Relaxed surfaces of Ni6Ge6Pd5 (Cmm2)

Miller indices refer to the conventional cell with roughly a = 5.1 Å, b = 15.2 Å, c = 6.2 Å. A slab's termination, or an adsorbate's site, needn't be the most stable one. Unless it was free, the lattice is the bulk crystal's, which may come from another functional.

A (001) slab (12 Ge, 12 Ni and 10 Pd atoms), relaxed in r2SCAN with the first 11 atoms held:
34
Lattice="5.0689 0 0 -2.5345 7.5983 0 0 0 24.9626" pbc="T T F"
Ge 2.534 2.547 10.898
Ge 0 5.052 10.898
Ge 0 0 10.981
Pd 2.534 0 11.586
Pd 0 2.511 11.608
Pd 2.534 5.087 11.608
Pd 2.534 2.49 13.355
Pd 0 5.109 13.355
Ge 2.534 0 14.074
Ge 0 2.482 14.063
Ge 2.534 5.116 14.063
Pd 2.534 2.529 7.362
Pd 0 5.069 7.362
Ge 2.534 0 7.784
Ge 0 2.513 7.779
Ge 2.534 5.085 7.779
Ni 1.249 1.247 9.368
Ni 3.82 1.247 9.368
Ni -1.267 3.799 9.39
Ni 1.267 3.799 9.39
Ni -1.285 6.352 9.368
Ni 1.285 6.352 9.368
Ni 1.265 1.261 15.599
Ni 3.804 1.261 15.599
Ni -1.267 3.799 15.575
Ni 1.267 3.799 15.575
Ni -1.27 6.337 15.599
Ni 1.27 6.337 15.599
Ge 0 0 17.209
Ge 2.534 2.546 17.216
Ge 0 5.052 17.216
Pd 2.534 0 17.639
Pd 0 2.542 17.648
Pd 2.534 5.056 17.648

A (001) slab with CO added as an adsorbate (1 C, 12 Ge, 12 Ni, 1 O and 10 Pd atoms), relaxed in r2SCAN with the first 23 atoms held:
36
Lattice="5.0689 0 0 -2.5345 7.5983 0 0 0 24.9626" pbc="T T F"
Pd 2.534 0 6.073
Pd 0 2.542 6.065
Pd 2.534 5.056 6.065
Ge 0 0 6.503
Ge 2.534 2.546 6.496
Ge 0 5.052 6.496
Ni 1.265 1.261 8.114
Ni 3.804 1.261 8.114
Ni -1.267 3.799 8.138
Ni 1.267 3.799 8.138
Ni -1.27 6.337 8.114
Ni 1.27 6.337 8.114
Ge 2.534 0 9.639
Ge 0 2.482 9.65
Ge 2.534 5.116 9.65
Pd 2.534 2.49 10.358
Pd 0 5.109 10.358
Pd 2.534 0 12.126
Pd 0 2.511 12.105
Pd 2.534 5.087 12.105
Ge 0 0 12.731
Ge 2.534 2.547 12.814
Ge 0 5.052 12.814
Ni 1.248 1.242 14.315
Ni 3.821 1.242 14.315
Ni -1.253 3.8 14.34
Ni 1.253 3.8 14.34
Ni -1.276 6.34 14.358
Ni 1.276 6.34 14.358
Ge 2.534 0.018 15.898
Ge 0 2.477 15.915
Ge 2.534 5.065 15.892
Pd 2.534 2.49 16.328
Pd -0.001 5.087 16.549
C -0.004 5.143 18.491
O -0.008 5.208 19.627

A (001) slab with CO added as an adsorbate (1 C, 12 Ge, 12 Ni, 1 O and 10 Pd atoms), relaxed in r2SCAN with the first 22 atoms held:
36
Lattice="5.0689 0 0 -2.5345 7.5983 0 0 0 24.9626" pbc="T T F"
Pd 2.534 2.529 6.112
Pd 0 5.069 6.112
Ge 2.534 0 6.534
Ge 0 2.513 6.529
Ge 2.534 5.085 6.529
Ni 1.249 1.247 8.118
Ni 3.82 1.247 8.118
Ni -1.267 3.799 8.14
Ni 1.267 3.799 8.14
Ni -1.285 6.352 8.118
Ni 1.285 6.352 8.118
Ge 2.534 2.547 9.648
Ge 0 5.052 9.648
Ge 0 0 9.731
Pd 2.534 0 10.336
Pd 0 2.511 10.358
Pd 2.534 5.087 10.358
Pd 2.534 2.49 12.105
Pd 0 5.109 12.105
Ge 2.534 0 12.824
Ge 0 2.482 12.813
Ge 2.534 5.116 12.813
Ni -1.267 3.799 14.295
Ni 1.267 3.799 14.295
Ni 1.275 1.256 14.365
Ni 3.794 1.256 14.365
Ni -1.259 6.342 14.365
Ni 1.259 6.342 14.365
Ge 0 0 15.933
Ge 2.534 2.56 15.951
Ge 0 5.038 15.951
Pd 0 2.574 16.371
Pd 2.534 5.024 16.371
Pd 2.535 0 16.58
C -0.003 7.595 18.537
O -0.006 7.592 19.674

A (001) slab (12 Ge, 12 Ni and 10 Pd atoms), relaxed in HSE06+D4 with the first 23 atoms held:
34
Lattice="5.0689 0 0 -2.5345 7.5983 0 0 0 24.9626" pbc="T T F"
Pd 2.534 0 6.073
Pd 0 2.542 6.065
Pd 2.534 5.056 6.065
Ge 0 0 6.503
Ge 2.534 2.546 6.496
Ge 0 5.052 6.496
Ni 1.265 1.261 8.114
Ni 3.804 1.261 8.114
Ni -1.267 3.799 8.138
Ni 1.267 3.799 8.138
Ni -1.27 6.337 8.114
Ni 1.27 6.337 8.114
Ge 2.534 0 9.639
Ge 0 2.482 9.65
Ge 2.534 5.116 9.65
Pd 2.534 2.49 10.358
Pd 0 5.109 10.358
Pd 2.534 0 12.126
Pd 0 2.511 12.105
Pd 2.534 5.087 12.105
Ge 0 0 12.731
Ge 2.534 2.547 12.814
Ge 0 5.052 12.814
Ni 1.248 1.246 14.31
Ni 3.821 1.246 14.31
Ni -1.267 3.799 14.277
Ni 1.267 3.799 14.277
Ni -1.286 6.352 14.31
Ni 1.286 6.352 14.31
Ge 2.534 0 15.865
Ge 0 2.526 15.86
Ge 2.534 5.073 15.86
Pd 2.534 2.542 16.309
Pd 0 5.056 16.309

A (001) slab with CO added as an adsorbate (1 C, 12 Ge, 12 Ni, 1 O and 10 Pd atoms), relaxed in HSE06+D4 with the first 23 atoms held:
36
Lattice="5.0689 0 0 -2.5345 7.5983 0 0 0 24.9626" pbc="T T F"
Pd 2.534 0 6.073
Pd 0 2.542 6.065
Pd 2.534 5.056 6.065
Ge 0 0 6.503
Ge 2.534 2.546 6.496
Ge 0 5.052 6.496
Ni 1.265 1.261 8.114
Ni 3.804 1.261 8.114
Ni -1.267 3.799 8.138
Ni 1.267 3.799 8.138
Ni -1.27 6.337 8.114
Ni 1.27 6.337 8.114
Ge 2.534 0 9.639
Ge 0 2.482 9.65
Ge 2.534 5.116 9.65
Pd 2.534 2.49 10.358
Pd 0 5.109 10.358
Pd 2.534 0 12.126
Pd 0 2.511 12.105
Pd 2.534 5.087 12.105
Ge 0 0 12.731
Ge 2.534 2.547 12.814
Ge 0 5.052 12.814
Ni 1.249 1.24 14.285
Ni 3.82 1.24 14.285
Ni -1.254 3.798 14.298
Ni 1.254 3.798 14.298
Ni -1.276 6.342 14.328
Ni 1.276 6.342 14.328
Ge 2.534 0.019 15.845
Ge 0 2.483 15.836
Ge 2.534 5.052 15.82
Pd 2.534 2.501 16.305
Pd 0 5.051 16.484
C -0.002 5.157 18.423
O -0.004 5.226 19.551
